Relaxed point defects in PbTiO3 (P4mm)

Each is one defect in a periodic cell, named by the atoms that it adds and removes. Nearby atoms may have rearranged, and its site needn't be the most stable one. Unless it was free, the lattice is the bulk crystal's, which may come from another functional.

One O vacancy (O35Pb12Ti12, charge +2), loosely relaxed in r2SCAN:
59
Lattice="7.6842 -3.8421 4.4854 3.8421 7.6842 -4.4854 -3.8421 7.6842 4.4854" pbc="T T T"
O 3.834 5.746 -2.848
Ti 5.763 5.79 -2.44
O 5.772 5.755 -0.677
O 1.947 5.804 -0.61
O 1.931 9.62 -0.644
O 1.922 1.917 -0.521
Pb 3.986 3.963 -0.029
Pb -0.003 7.697 0.043
Pb 7.666 3.847 0.067
Pb 7.681 7.632 0.07
Pb 3.803 7.663 0.056
Pb 0.011 11.498 0.061
Pb 3.802 11.534 0.055
Ti 1.923 1.926 1.367
O 1.921 0.015 1.615
O 5.758 -0.017 1.626
O 0.013 1.931 1.625
O 3.828 1.913 1.605
O 1.93 3.828 1.617
O 9.6 3.843 1.65
O 5.755 3.86 1.633
O -0.015 5.767 1.626
O 3.859 5.78 1.591
O 7.681 5.785 1.635
O 1.932 7.684 1.601
O 3.87 9.6 1.632
O 1.929 11.52 1.605
O 7.676 1.907 1.671
O 5.757 7.706 1.663
O -0.023 9.592 1.68
Ti 1.921 5.733 2.048
Ti 5.733 1.928 2.066
Ti 9.588 1.921 2.112
Ti 5.771 5.786 2.12
Ti 9.624 5.764 2.083
Ti 1.951 9.599 2.082
Ti 5.759 9.597 2.182
O 5.746 1.912 3.831
O 1.929 5.765 3.811
O 1.956 9.598 3.84
O 5.715 -1.902 3.853
O -1.917 5.713 3.855
O 5.733 5.743 3.885
O 5.765 9.603 3.944
Pb 7.545 0.135 4.461
Pb 0.147 7.566 4.452
Pb 7.561 11.412 4.508
Pb 3.875 3.883 4.56
Pb 3.839 7.689 4.555
O 5.738 0.012 6.074
O 3.813 1.923 6.142
O 1.921 3.815 6.142
O 5.736 3.859 6.137
O 0.01 5.74 6.06
O 3.857 5.735 6.139
O 5.75 7.653 6.192
Ti 5.734 1.923 6.581
Ti 1.918 5.739 6.58
Ti 5.774 5.77 6.594

One Ti vacancy (O36Pb12Ti11, charge -4), loosely relaxed in r2SCAN:
59
Lattice="7.6842 -3.8421 4.4854 3.8421 7.6842 -4.4854 -3.8421 7.6842 4.4854" pbc="T T T"
O 3.824 5.704 -2.87
Ti 5.789 5.726 -2.405
O 1.922 1.917 -0.769
O 1.892 5.769 -0.716
O 5.784 5.784 -0.622
O 1.947 9.611 -0.634
Pb 4.015 7.831 -0.074
Pb 7.704 3.852 0.017
Pb 0.022 7.646 0.02
Pb 0.006 11.578 -0.005
Pb 0.112 0.109 0.169
Pb 0.125 3.728 0.187
Pb 3.723 3.739 0.199
O 7.689 1.899 1.548
O -0.014 9.604 1.544
O 1.91 -0.178 1.593
O 5.803 -0.007 1.639
O -0.169 1.912 1.586
O 4.011 1.926 1.611
O 9.545 3.826 1.616
O 1.922 4.028 1.603
O 0.003 5.822 1.63
O 7.667 5.772 1.579
O 1.919 7.713 1.554
O 1.91 11.504 1.56
O 5.819 3.85 1.655
O 3.877 5.808 1.658
O 5.786 7.663 1.683
O 3.812 9.607 1.659
Ti 9.606 1.915 2.022
Ti 1.899 9.613 2.026
Ti 5.774 9.621 2.005
Ti 5.784 1.915 2.105
Ti 1.948 5.81 2.095
Ti 5.769 5.754 2.084
Ti 9.579 5.791 2.065
O 5.741 -1.912 3.821
O -1.901 5.747 3.818
O 5.792 5.763 3.849
O 1.92 9.609 3.782
O 5.734 9.581 3.822
O 5.747 1.93 3.887
O 1.935 5.75 3.875
Pb 3.721 0.119 4.446
O 1.924 1.919 4.377
Pb 0.139 3.722 4.425
Pb 3.682 3.677 4.405
Pb 3.827 7.706 4.482
Pb -0.126 7.796 4.678
O 5.738 7.671 6.022
O 5.733 0.03 6.131
O 5.763 3.84 6.055
O 0.025 5.716 6.13
O 3.836 5.751 6.055
O 3.873 1.942 6.165
O 1.93 3.87 6.159
Ti 5.733 5.734 6.435
Ti 5.786 1.924 6.551
Ti 1.922 5.78 6.554

One Ti vacancy (O36Pb12Ti11, charge -3, atomic moments summing to 0.9 μB), loosely relaxed in r2SCAN:
59
Lattice="7.6842 -3.8421 4.4854 3.8421 7.6842 -4.4854 -3.8421 7.6842 4.4854" pbc="T T T"
O 3.825 5.706 -2.878
Ti 5.784 5.737 -2.416
O 1.926 1.911 -0.773
O 1.891 5.761 -0.719
O 5.798 5.817 -0.632
O 1.952 9.624 -0.634
Pb 4.003 7.823 -0.052
Pb 7.692 3.85 0.021
Pb 0.017 7.642 0.018
Pb 7.587 7.783 0.015
Pb 0.009 11.572 0.004
Pb 0.094 0.11 0.166
Pb 0.154 3.718 0.205
Pb 3.731 3.752 0.196
O 7.685 1.895 1.546
O 1.92 7.713 1.539
O -0.011 9.604 1.54
O 1.901 -0.17 1.568
O 5.792 -0.008 1.624
O -0.166 1.911 1.578
O 4.008 1.928 1.599
O 9.54 3.829 1.614
O 1.939 4.028 1.611
O 0.007 5.813 1.617
O 3.881 5.814 1.65
O 7.666 5.781 1.572
O 1.919 11.506 1.565
O 5.82 3.851 1.668
O 5.786 7.663 1.709
O 3.819 9.601 1.655
Ti 9.605 1.913 2.017
Ti 1.899 9.607 2.023
Ti 5.772 9.615 2.028
Ti 5.785 1.913 2.105
Ti 1.948 5.816 2.092
Ti 5.765 5.756 2.1
Ti 9.581 5.784 2.067
O 5.721 -1.884 3.812
O -1.873 5.733 3.812
O 1.92 9.586 3.78
O 5.737 9.584 3.837
O 5.741 1.904 3.886
O 1.933 5.773 3.873
O 5.788 5.765 3.863
O 1.936 1.867 4.364
Pb 3.696 3.691 4.42
Pb 0.111 3.761 4.449
Pb 3.822 7.703 4.488
Pb -0.141 7.814 4.69
O 5.76 3.835 6.047
O 5.737 7.669 6.028
O 5.729 0.027 6.113
O 1.923 3.862 6.143
O 0.022 5.721 6.103
O 3.832 5.749 6.05
O 3.87 1.94 6.171
Ti 5.735 5.733 6.426
Ti 5.791 1.925 6.545
Ti 1.921 5.782 6.543

One Pb vacancy (O36Pb11Ti12, charge -2), loosely relaxed in r2SCAN:
59
Lattice="7.6842 -3.8421 4.4854 3.8421 7.6842 -4.4854 -3.8421 7.6842 4.4854" pbc="T T T"
O 3.844 5.677 -2.74
Ti 5.735 5.804 -2.408
O 1.977 1.978 -0.649
O 1.902 5.748 -0.645
O 5.801 5.761 -0.646
O 1.913 9.619 -0.646
Pb -0.003 3.765 0.041
Pb 3.836 3.826 0.008
Pb 7.767 3.843 0.048
Pb -0.003 7.683 0.021
Pb 3.86 7.695 0.038
Pb 7.704 7.671 0.025
Pb 3.829 11.541 0.023
Pb -0.003 11.602 0.052
O 5.732 -0.011 1.606
O 3.853 1.948 1.576
O 7.671 1.885 1.589
O 1.938 3.85 1.577
O 5.788 3.848 1.602
O -0.005 5.749 1.594
O 3.85 5.773 1.588
O 7.682 5.789 1.599
O 1.912 7.683 1.584
O 5.759 7.695 1.605
O -0.005 9.613 1.6
O 3.85 9.587 1.606
O 1.939 11.519 1.603
O 2.004 0.001 1.729
O 0 1.997 1.729
O 9.513 3.84 1.743
Ti 5.76 1.92 2.044
Ti 1.92 5.748 2.035
Ti 5.778 5.765 2.045
Ti 1.921 9.616 2.046
Ti 1.888 1.885 2.06
Ti 9.645 1.958 2.075
Ti 9.647 5.73 2.072
Ti 5.777 9.614 2.097
O 5.706 -1.87 3.845
O 5.756 1.93 3.803
O 1.949 1.951 3.822
O -1.859 5.71 3.843
O 1.92 5.736 3.791
O 5.767 5.758 3.804
O 5.714 9.548 3.843
O 1.922 9.606 3.803
Pb 3.832 3.831 4.542
Pb -0.071 7.674 4.537
Pb 3.853 7.692 4.526
O 5.744 0.015 6.089
O 3.844 1.926 6.119
O 1.914 3.837 6.117
O 5.775 3.844 6.099
O 0.012 5.734 6.079
O 3.834 5.758 6.108
O 5.738 7.67 6.08
Ti 5.761 1.921 6.581
Ti 1.918 5.753 6.583
Ti 5.755 5.764 6.577

One interstitial O atom (O37Pb12Ti12, charge -2), loosely relaxed in r2SCAN:
61
Lattice="7.6842 -3.8421 4.4854 3.8421 7.6842 -4.4854 -3.8421 7.6842 4.4854" pbc="T T T"
O 3.867 5.843 -2.908
Ti 5.745 6.031 -2.362
O 5.695 7.691 -1.315
O 1.905 2.075 -0.822
O 1.926 5.753 -0.702
O 1.934 9.598 -0.669
O 5.754 5.403 -0.618
Pb 0.094 3.788 0.034
Pb 3.826 3.848 0.024
Pb 7.562 3.879 -0.047
Pb 0.013 7.703 0.041
Pb 7.675 7.651 0.03
Pb 0.079 11.618 -0.002
Pb 3.791 7.677 0.068
O 1.932 0.035 0.936
O 5.754 0.04 1.549
O -0.01 9.646 1.538
O 0.032 1.855 1.616
O 7.666 1.925 1.612
O 1.885 3.865 1.609
O 9.605 3.852 1.591
O 7.678 5.739 1.63
O -0.003 5.774 1.556
O 5.751 7.683 1.626
O 3.824 9.62 1.621
O 1.901 11.543 1.55
O 3.803 1.869 1.687
O 5.732 3.822 1.683
O 3.829 5.766 1.664
O 1.827 7.704 1.701
Ti 9.594 1.967 2.023
Ti 5.746 9.625 1.999
Ti 1.898 9.693 2.03
Ti 5.741 1.918 2.102
Ti 1.903 5.727 2.067
Ti 5.761 5.77 2.081
Ti 9.623 5.753 2.055
Ti 1.911 1.682 2.164
O -1.939 5.703 3.69
O 5.772 -1.863 3.794
O 1.874 5.707 3.842
O 5.765 5.805 3.837
O 5.768 9.606 3.761
O 1.891 9.739 3.808
O 5.766 1.895 3.859
O 1.896 2.281 3.921
Pb 0.038 7.727 4.34
Pb 3.722 3.833 4.419
Pb -0.031 3.876 4.471
Pb 3.844 7.75 4.481
O 3.826 1.936 6.046
O 3.812 5.828 6.028
O 5.768 7.759 5.974
O 5.821 -0.038 6.118
O 1.902 3.903 6.136
O 5.769 3.871 6.081
O -0.043 5.866 6.128
Ti 5.762 1.919 6.435
Ti 5.741 5.81 6.41
Ti 1.888 5.814 6.52
Pb 3.797 3.861 8.823

One interstitial O atom (O37Pb12Ti12, charge -1, atomic moments summing to 0.9 μB), loosely relaxed in r2SCAN:
61
Lattice="7.6842 -3.8421 4.4854 3.8421 7.6842 -4.4854 -3.8421 7.6842 4.4854" pbc="T T T"
O 3.854 5.812 -2.895
Ti 5.749 5.867 -2.364
O 5.649 7.702 -1.541
O 1.907 2.035 -0.767
O 1.935 5.764 -0.669
O 1.934 9.607 -0.667
O 5.777 5.431 -0.611
Pb 0.055 3.808 0.016
Pb 3.82 3.832 0.024
Pb 7.605 3.853 -0.011
Pb -0.006 7.71 0.029
Pb 7.701 7.657 0.022
Pb 0.038 11.605 -0.014
Pb 3.759 7.689 0.061
O 1.928 0.014 0.993
O 5.748 0.034 1.566
O 0.019 1.888 1.605
O 7.673 1.923 1.626
O 9.612 3.849 1.603
O 1.887 3.853 1.605
O 7.679 5.745 1.617
O -0.006 5.774 1.566
O 3.826 5.764 1.635
O 5.747 7.687 1.557
O -0.007 9.639 1.558
O 3.824 9.63 1.602
O 1.897 11.559 1.569
O 3.809 1.885 1.671
O 5.738 3.826 1.673
O 1.851 7.706 1.664
Ti 5.75 9.623 1.993
Ti 1.901 9.676 2.027
Ti 1.911 1.847 2.15
Ti 5.75 1.925 2.104
Ti 9.602 1.955 2.057
Ti 1.903 5.745 2.05
Ti 5.757 5.774 2.057
Ti 9.616 5.761 2.057
O -1.952 5.715 3.715
O 5.763 -1.866 3.811
O 1.878 5.732 3.82
O 5.759 5.824 3.813
O 5.775 9.58 3.755
O 1.893 9.706 3.8
O 5.757 1.902 3.861
O 1.908 2.276 3.904
Pb 0.089 7.72 4.383
Pb -0.026 3.895 4.474
Pb 3.775 3.864 4.452
Pb 3.862 7.734 4.496
O 3.825 1.938 6.038
O 5.767 7.743 6.018
O 5.786 -0.022 6.093
O 1.906 3.897 6.134
O 5.763 3.874 6.079
O -0.035 5.841 6.126
O 3.818 5.821 6.057
Ti 5.755 1.928 6.459
Ti 1.897 5.802 6.535
Ti 5.748 5.805 6.463
Pb 3.756 3.853 8.86

One interstitial Ti atom (O36Pb12Ti13, charge +4), loosely relaxed in r2SCAN:
61
Lattice="7.6842 -3.8421 4.4854 3.8421 7.6842 -4.4854 -3.8421 7.6842 4.4854" pbc="T T T"
Ti 5.889 5.676 -2.534
O 3.878 5.952 -2.538
Ti 4.074 7.896 -2.168
O 5.924 5.797 -0.757
O 1.955 9.789 -0.696
O 1.987 2.005 -0.5
O 1.829 5.716 -0.521
Pb 3.989 4.051 -0.059
Pb 7.566 7.702 -0.057
Pb 3.874 11.383 -0.06
Pb 7.689 3.885 -0.01
Pb 0.029 11.497 0.003
Pb 0.008 7.67 0.099
Pb 3.751 7.63 0.496
O 1.794 -0.064 1.302
O -0.07 1.807 1.357
O 5.826 0.046 1.625
Ti 2.074 2.052 1.635
O 5.762 3.893 1.628
O 7.671 5.774 1.642
O 1.917 11.515 1.633
O 3.886 1.902 1.658
O 7.742 2.005 1.663
O 1.884 3.859 1.732
O 0.002 5.782 1.731
O 5.732 7.674 1.707
O 0.026 9.608 1.734
O 3.844 9.598 1.705
O 3.842 5.742 1.758
O 1.923 7.698 1.833
O 9.804 3.892 1.94
Ti 9.51 5.882 2.032
Ti 5.819 1.976 2.065
Ti 9.586 1.927 2.203
Ti 1.882 5.734 2.205
Ti 5.792 5.739 2.196
Ti 1.914 9.644 2.201
Ti 5.786 9.612 2.182
Ti -1.838 9.673 2.178
O 1.48 1.421 3.318
O 5.676 -1.938 3.77
O 5.848 2.005 3.834
O -1.974 5.604 3.87
O 5.856 9.678 3.934
O 5.814 5.712 3.955
O 1.953 5.754 3.963
O 1.948 9.714 3.952
Pb 7.591 0.127 4.394
Pb 0.134 7.645 4.398
Pb 3.933 3.881 4.553
Pb 3.906 7.708 4.607
O 5.783 0.029 6.019
O 0.032 5.813 6.001
O 3.821 1.907 6.149
O 1.95 3.818 6.163
O 3.897 5.75 6.22
O 5.818 7.717 6.213
O 5.733 3.859 6.273
Ti 1.908 5.803 6.492
Ti 5.768 1.886 6.6
Pb 3.814 3.936 8.25

One interstitial Ti atom (O36Pb12Ti13, charge +3, atomic moments summing to 0.9 μB), loosely relaxed in r2SCAN:
61
Lattice="7.6842 -3.8421 4.4854 3.8421 7.6842 -4.4854 -3.8421 7.6842 4.4854" pbc="T T T"
O 3.883 5.916 -2.584
Ti 5.87 5.697 -2.512
Ti 4.087 7.908 -2.138
O 5.927 5.791 -0.729
O 1.945 9.784 -0.679
O 1.974 2 -0.532
O 1.842 5.729 -0.52
Pb 7.567 7.704 -0.055
Pb 3.868 11.391 -0.051
Pb 7.689 3.898 0.004
Pb 3.957 4.003 -0.012
Pb 0.049 11.522 0.013
Pb 0.015 7.676 0.101
Pb 3.752 7.623 0.499
O 1.848 -0.077 1.314
O -0.077 1.854 1.364
O 5.82 0.037 1.611
O 3.885 1.906 1.642
O 5.766 3.892 1.639
O 7.674 5.778 1.64
O 1.924 11.514 1.634
Ti 2.023 2.001 1.68
O 7.737 1.99 1.666
O 1.885 3.857 1.728
O 0 5.784 1.712
O 5.736 7.673 1.718
O 0.028 9.609 1.729
O 3.845 9.591 1.715
O 3.848 5.742 1.775
O 1.922 7.697 1.831
O 9.773 3.9 1.894
Ti 9.528 5.876 2.039
Ti 5.804 1.968 2.064
Ti 9.609 1.954 2.2
Ti 1.881 5.714 2.2
Ti 5.801 5.74 2.198
Ti 5.786 9.614 2.173
Ti 1.916 9.651 2.199
O 1.52 1.452 3.402
O 5.689 -1.942 3.748
O 5.829 1.993 3.835
O -1.965 5.607 3.848
O 5.855 9.68 3.924
O 1.944 5.739 3.961
O 5.819 5.715 3.958
O 1.947 9.716 3.952
Pb 7.607 0.122 4.401
Pb 0.112 7.651 4.405
Pb 3.93 3.876 4.543
Pb 3.91 7.727 4.609
O 5.777 0.033 6.014
O 0.032 5.794 5.996
O 3.819 1.906 6.134
O 1.951 3.81 6.147
O 5.734 3.857 6.25
O 3.89 5.744 6.199
O 5.807 7.721 6.203
Ti 1.903 5.8 6.468
Ti 5.767 1.888 6.579
Ti 5.841 5.839 6.636
Pb 3.814 3.966 8.271

One interstitial Pb atom (O36Pb13Ti12, charge +4), loosely relaxed in r2SCAN:
61
Lattice="7.6842 -3.8421 4.4854 3.8421 7.6842 -4.4854 -3.8421 7.6842 4.4854" pbc="T T T"
O 3.854 5.778 -2.9
Ti 5.868 5.679 -2.534
Pb 3.8 7.662 -1.79
O 1.927 5.789 -0.839
O 5.741 5.788 -0.77
O 1.934 9.61 -0.781
O 1.925 1.942 -0.678
Pb 7.646 3.868 -0.055
Pb 3.829 3.956 -0.082
Pb 0.047 7.641 -0.022
Pb 3.888 11.422 -0.015
Pb 3.859 7.698 0.877
O 7.649 1.916 1.516
O 1.881 0.012 1.584
O 5.767 0 1.582
O 0.007 1.886 1.573
O 3.848 1.916 1.604
O 1.918 3.879 1.601
O 5.754 3.857 1.616
O 9.618 3.875 1.562
O 7.651 5.787 1.579
O 0.015 9.575 1.638
O 1.916 11.488 1.612
O 0.011 5.773 1.658
O 3.838 5.747 1.763
O 1.92 7.676 1.793
O 5.782 7.682 1.781
O 3.844 9.622 1.795
Ti 9.507 1.823 1.874
Ti 9.518 5.888 1.946
Ti 5.746 1.928 2.018
Ti 2.017 2.023 1.983
Ti 5.838 5.65 2.174
Ti 1.826 5.679 2.198
Ti 1.82 9.672 2.189
Ti 5.853 9.684 2.228
O 1.902 1.908 3.748
O 5.792 -1.866 3.831
O 5.802 1.926 3.784
O 5.86 5.626 3.926
O -1.891 5.719 3.882
O 1.857 5.653 3.946
O 1.818 9.704 3.932
O 5.837 9.657 3.98
Pb 3.77 0.069 4.428
Pb 7.64 0.086 4.393
Pb 7.715 7.648 4.437
Pb 3.883 3.807 4.528
Pb 3.79 7.604 4.529
Pb 0.012 7.694 4.463
O 5.781 0.048 6.036
O 5.761 7.64 6.022
O 3.844 5.738 6.116
O 0.026 5.756 6.095
O 3.844 1.899 6.187
O 1.924 3.826 6.217
O 5.742 3.815 6.176
Ti 5.792 5.742 6.519
Ti 1.914 5.789 6.543
Ti 5.79 1.918 6.604
Pb 3.905 3.998 8.532

One interstitial Pb atom (O36Pb13Ti12, charge +2), loosely relaxed in r2SCAN:
61
Lattice="7.6842 -3.8421 4.4854 3.8421 7.6842 -4.4854 -3.8421 7.6842 4.4854" pbc="T T T"
O 3.834 5.739 -2.912
O 5.788 5.514 -0.882
O 1.854 5.74 -0.827
O 1.83 9.705 -0.782
O 1.902 1.974 -0.577
Pb 2.901 7.7 -0.467
Pb 3.876 3.976 -0.085
Pb 7.618 3.988 -0.089
Pb -0.011 0.059 0.039
Pb 0.198 3.945 -0.017
Pb 5.68 7.664 -0.019
Pb 0.005 11.387 0.006
Pb 3.904 11.393 0.008
O 3.862 1.939 1.505
O 7.673 1.923 1.491
O -0.01 2 1.549
O 1.967 3.944 1.495
O 5.778 3.897 1.56
O 7.597 5.819 1.569
O 1.899 7.675 1.643
O 1.924 11.415 1.55
O 1.924 0.014 1.709
O 5.715 -0.01 1.678
O 9.641 3.915 1.694
O -0.006 5.741 1.743
O 3.899 5.792 1.663
O -0.012 9.569 1.72
O 3.896 9.566 1.717
Ti 9.565 1.861 1.813
Ti 5.8 2.034 1.826
Ti 1.927 13.341 1.812
Ti 1.928 2.009 1.855
Ti 9.49 5.866 1.903
Ti 1.949 5.773 2.146
Ti 1.971 9.581 2.157
Ti 5.728 5.729 2.287
O 5.774 7.676 2.382
Ti 5.77 9.597 2.375
O 1.962 2.178 3.631
O 5.817 2.033 3.664
O 5.739 -1.908 3.822
O 1.986 5.704 3.909
O 1.944 9.614 3.923
Pb 4.629 0.133 3.982
O 5.754 5.514 4.037
O -1.934 5.68 3.992
O 5.775 9.775 4.126
Pb 3.829 7.588 4.485
Pb 0.034 7.672 4.498
Pb 3.785 3.725 4.571
Pb 7.445 3.76 4.63
O 5.753 0.072 5.986
O 0.026 5.732 6.029
O 3.839 5.729 6.146
O 5.721 7.637 6.077
O 1.904 3.804 6.188
O 3.794 1.907 6.256
O 5.745 3.782 6.262
Ti 1.955 5.678 6.485
Ti 5.774 5.74 6.618
Ti 5.718 1.892 6.714

One interstitial Pb atom (O36Pb13Ti12, charge +3, atomic moments summing to 0.9 μB), loosely relaxed in r2SCAN:
61
Lattice="7.6842 -3.8421 4.4854 3.8421 7.6842 -4.4854 -3.8421 7.6842 4.4854" pbc="T T T"
O 3.86 5.749 -2.98
Ti 5.843 5.688 -2.571
Pb 3.806 7.681 -1.755
O 1.958 5.821 -0.886
O 5.708 5.825 -0.808
O 1.971 9.585 -0.838
O 1.951 1.967 -0.695
Pb 7.645 3.889 -0.06
Pb 0.052 11.491 -0.05
Pb 3.833 3.984 -0.049
Pb 0.067 7.631 0.014
Pb 3.88 11.395 0.014
Pb 3.845 7.671 0.924
O 0.006 1.928 1.445
O 1.913 0.017 1.481
O 7.647 1.91 1.5
O 9.596 3.882 1.467
O 5.752 0.003 1.576
O 3.851 1.946 1.593
O 1.909 3.89 1.579
O 5.778 3.872 1.616
O 7.641 5.79 1.564
O 0.03 9.591 1.631
O 1.915 11.479 1.612
O 0.014 5.741 1.652
Ti 9.524 1.84 1.828
Ti 2.007 2.023 1.934
O 3.839 5.704 1.906
Ti 9.522 5.878 1.892
O 1.875 7.663 1.926
O 5.81 7.677 1.884
O 3.842 9.636 1.9
Ti 5.748 1.941 2.007
Ti 5.832 5.66 2.229
Ti 1.834 9.665 2.235
Ti 1.832 5.676 2.257
Ti 5.842 9.665 2.263
O 1.869 1.888 3.696
O 5.766 -1.857 3.81
O 5.802 1.948 3.773
O -1.868 5.678 3.87
O 1.83 5.608 4.002
O 5.892 5.593 3.977
O 1.789 9.738 3.973
O 5.838 9.652 4.005
Pb 3.747 0.064 4.449
Pb 7.651 0.089 4.386
Pb 3.88 3.793 4.533
Pb 0.004 7.697 4.457
Pb 3.79 7.609 4.564
O 5.754 0.05 5.995
O 5.755 7.642 5.999
O 0.018 5.736 6.085
O 3.848 5.728 6.114
O 3.845 1.912 6.177
O 1.934 3.816 6.215
O 5.768 3.813 6.181
Ti 1.9 5.784 6.523
Ti 5.808 5.753 6.503
Ti 5.791 1.907 6.596
Pb 3.901 4.026 8.528

O in place of one Ti atom (O37Pb12Ti11, charge +2), loosely relaxed in r2SCAN:
60
Lattice="7.6842 -3.8421 4.4854 3.8421 7.6842 -4.4854 -3.8421 7.6842 4.4854" pbc="T T T"
Ti 5.58 5.6 -2.325
O 1.96 5.848 -0.857
O 2.381 2.229 -0.781
O 1.911 9.556 -0.785
O 4.745 9.905 -0.776
O 5.158 5.283 -0.561
Pb 0.295 3.888 -0.109
Pb 7.65 3.832 -0.003
Pb 3.759 7.599 0.019
Pb 0.148 -0.045 0.095
Pb 3.949 3.558 0.3
O 2.192 4.176 1.245
O 0.051 9.692 1.393
O 1.979 11.489 1.379
O -0.014 13.282 1.412
O 7.657 1.986 1.548
O 9.732 3.853 1.494
O 0.075 5.676 1.512
O 7.65 5.733 1.55
O 0.102 2.032 1.556
O 1.846 7.722 1.631
O 5.817 7.718 1.557
O 4.029 1.9 1.697
O 5.685 3.872 1.713
O 3.823 9.611 1.695
O 1.86 -0.318 1.778
O 5.813 -0.052 1.788
Ti 9.613 1.921 1.883
O 3.84 5.989 1.925
Ti 9.531 5.764 1.954
Ti 1.894 9.626 2.004
Ti 1.915 5.84 2.125
Ti 5.699 5.801 2.131
Ti 5.744 9.584 2.14
Ti 5.833 1.857 2.225
O 1.252 2.14 2.415
O -1.623 5.559 3.732
O 1.649 9.902 3.76
O 1.695 5.569 3.901
O 5.793 5.795 3.893
O 5.74 9.598 3.888
O 5.897 -1.989 3.957
O 5.825 1.916 3.994
Pb 7.742 7.656 4.263
Pb 7.729 3.832 4.418
Pb 3.897 0.051 4.537
Pb 3.892 3.851 4.59
Pb 3.805 7.616 4.556
Pb 0.038 4.098 4.708
Pb -0.156 7.719 4.81
O 5.722 -0.019 6.016
O 5.663 7.674 5.971
O 3.856 1.939 6.111
O 1.909 3.802 6.099
O 5.862 3.85 6.133
O 3.88 5.69 6.146
O 0.002 5.635 6.327
Ti 5.873 1.882 6.433
Ti 5.906 5.815 6.434
Ti 2.004 5.732 6.695

O in place of one Ti atom (O37Pb12Ti11, charge +4), loosely relaxed in r2SCAN:
60
Lattice="7.6842 -3.8421 4.4854 3.8421 7.6842 -4.4854 -3.8421 7.6842 4.4854" pbc="T T T"
O 3.864 5.83 -3.116
Ti 5.651 5.586 -2.475
O 2.359 2.316 -0.794
O 2.313 6.118 -0.77
O 5.749 8.354 -0.777
O 5.261 5.269 -0.747
O 2.33 9.166 -0.681
Pb 0.248 3.786 0.045
Pb 7.593 3.88 0.034
Pb 0 7.637 0.023
Pb 3.699 7.648 0.3
Pb 7.89 7.738 0.31
Pb 3.902 3.736 0.353
O -0.166 1.968 1.313
O 9.578 3.871 1.413
O 0.034 9.605 1.358
O 1.903 11.506 1.362
O 4.076 1.962 1.544
O 2.083 4.078 1.462
O 1.898 0.011 1.558
O 5.753 0.021 1.627
O 7.659 5.826 1.638
O 3.863 5.88 1.611
O 5.729 7.702 1.635
O 3.833 9.564 1.564
O 7.693 1.964 1.738
O 0.026 5.763 1.692
O 1.913 7.703 1.696
O 5.738 3.898 1.755
Ti 9.669 2.03 1.955
Ti 9.721 5.701 2.034
Ti 1.836 9.68 1.974
Ti 5.815 1.857 2.226
Ti 1.868 5.811 2.199
Ti 5.781 5.792 2.18
Ti 5.721 9.66 2.15
O 1.829 1.096 2.444
O 1.643 9.951 3.706
O 5.472 -1.644 3.852
O 5.706 5.808 3.938
O -1.862 5.877 3.877
O 5.702 9.628 3.895
O 5.61 1.722 4.014
O 1.918 5.732 3.967
Pb 7.622 7.782 4.31
Pb 0.034 3.933 4.456
Pb -0.014 7.887 4.519
Pb 3.853 3.934 4.618
Pb 3.827 7.701 4.58
O 5.811 7.779 5.991
O 5.779 3.887 6.143
O 3.798 1.911 6.15
O 1.887 3.862 6.199
O -0.098 5.746 6.158
O 3.857 5.82 6.226
O 5.703 0.013 6.327
Ti 5.84 5.9 6.439
Ti 5.815 1.992 6.612
Ti 1.801 5.839 6.566
Pb 3.809 3.942 8.862

O in place of one Ti atom (O37Pb12Ti11, charge -2, atomic moments summing to 1.7 μB), loosely relaxed in r2SCAN:
60
Lattice="7.6842 -3.8421 4.4854 3.8421 7.6842 -4.4854 -3.8421 7.6842 4.4854" pbc="T T T"
O 3.806 5.696 -2.861
Ti 5.735 5.731 -2.397
O 1.936 1.93 -0.735
O 1.919 5.826 -0.693
O 5.772 5.798 -0.621
O 1.919 9.603 -0.62
Pb 7.66 3.838 0.019
Pb 3.773 7.574 0.022
Pb 0.016 7.655 0.004
Pb 0.095 0.107 0.11
Pb 0.146 3.713 0.173
Pb 3.737 3.717 0.203
O 1.904 -0.243 1.428
O 3.869 9.608 1.538
O 1.919 11.519 1.528
O -0.165 1.9 1.553
O 4.04 1.914 1.577
O 7.686 1.907 1.555
O 9.536 3.825 1.626
O 1.931 4.021 1.604
O 7.677 5.797 1.557
O 1.923 7.697 1.556
O 5.788 7.724 1.553
O 0.007 9.616 1.577
O 5.815 -0.015 1.655
O 5.821 3.877 1.679
O -0.014 5.824 1.65
O 3.855 5.839 1.657
Ti 9.599 1.924 2.033
Ti 5.769 5.8 2.037
Ti 1.948 9.612 1.977
Ti 5.798 1.921 2.136
Ti 9.602 5.741 2.088
Ti 1.896 5.779 2.131
Ti 5.765 9.63 2.062
O 1.92 1.311 3.248
O -1.953 5.679 3.732
O 2.013 9.624 3.728
O 5.697 -1.913 3.788
O 5.784 5.803 3.809
O 5.746 9.582 3.821
O 5.787 1.941 3.914
O 1.929 5.762 3.907
O 1.918 2.312 3.993
Pb 3.949 -0.089 4.481
Pb 3.92 3.934 4.483
Pb -0.098 3.967 4.46
Pb 3.782 7.717 4.494
Pb 7.666 7.715 4.469
Pb -0.102 7.812 4.631
O 3.823 1.944 6.018
O 5.756 3.867 6.042
O 5.722 0.002 6.091
O 1.936 3.841 6.097
O 0 5.698 6.106
O 3.853 5.743 6.06
O 5.73 7.684 6.058
Ti 5.744 1.916 6.463
Ti 1.911 5.753 6.512
Ti 5.782 5.79 6.477
